Relaxed point defects in Zn3Te2Se (Cc)

Each is one defect in a periodic cell, named by the atoms that it adds and removes. Nearby atoms may have rearranged, and its site needn't be the most stable one. Unless it was free, the lattice is the bulk crystal's, which may come from another functional.

One interstitial Cl atom (ClSe12Te24Zn36, net moment 1 μB), relaxed in r2SCAN+rVV10 with the lattice free:
73
Lattice="-0.0041 12.5728 0.0013 -8.485 -6.2841 -6.9544 -4.8361 -12.5705 13.9203" pbc="T T T"
Zn -8.469 -5.343 -6.931
Zn -8.527 3.247 -6.832
Zn -8.263 -1.068 -6.593
Zn -6.027 -0.934 -3.422
Zn -6.096 3.038 -3.367
Zn -9.738 -3.277 -3.323
Zn -9.564 1.058 -3.303
Zn -5.924 7.327 -3.309
Te -3.553 -1.075 -2.552
Te -7.244 -3.095 -2.524
Se -7.231 1.018 -2.509
Te -3.629 3.136 -2.457
Te -7.255 5.224 -2.513
Se -3.713 7.41 -2.242
Zn -7.289 0.944 -0.016
Zn -7.142 -7.331 0.126
Zn -7.307 -2.997 0.103
Zn -10.79 -1.026 0.131
Zn -3.44 -1.038 0.063
Zn -3.671 3.242 0.168
Zn -3.702 7.303 0.202
Te -8.457 -9.467 0.925
Te -8.472 -5.209 0.915
Te -4.813 1.017 0.922
Te -4.834 -3.069 0.972
Se -8.472 -0.999 0.957
Se -1.159 -1.015 0.973
Te -1.184 3.083 1.009
Se -4.83 5.265 0.969
Te -1.187 7.343 1.029
Zn -4.857 -7.239 3.446
Zn -8.361 -5.237 3.545
Zn -8.517 -0.943 3.455
Zn -1.223 -0.947 3.475
Zn -4.672 0.971 3.53
Zn -12.037 -11.57 3.615
Zn -8.524 -9.578 3.553
Zn -12.166 -3.283 3.647
Zn -4.853 -3.17 3.559
Se -5.997 -5.205 4.239
Te -9.763 -7.357 4.263
Te -5.995 3.099 4.265
Se -9.684 -11.568 4.427
Te -9.659 -3.12 4.429
Te -2.395 -3.094 4.447
Te -6.067 -1.038 4.444
Se -2.399 0.995 4.455
Te -2.412 5.221 4.453
Zn -6.017 -5.24 6.705
Se -7.299 -7.397 6.786
Zn -9.701 -11.627 6.929
Zn -6.005 -9.442 6.886
Zn -9.722 -7.349 6.902
Zn -2.469 0.97 6.96
Zn -9.696 -3.014 7.067
Zn -2.461 -3.016 7.076
Zn -5.976 -1.037 7.073
Te -7.246 -11.486 7.918
Te -10.875 -9.474 7.911
Te -10.833 -5.229 7.947
Te -3.627 -5.215 7.903
Te -7.223 -3.189 7.887
Se -3.651 -1.001 7.867
Se -10.773 -13.579 8.018
Te -3.632 3.138 7.95
Cl -6.713 -6.43 9.203
Zn -3.742 -0.971 10.34
Zn -7.294 -3.351 10.542
Zn -7.099 -11.507 10.564
Zn -7.254 -7.178 11.244
Te -4.833 -3.137 11.401
Se -4.812 0.985 11.427
Te -4.671 -7.396 11.694
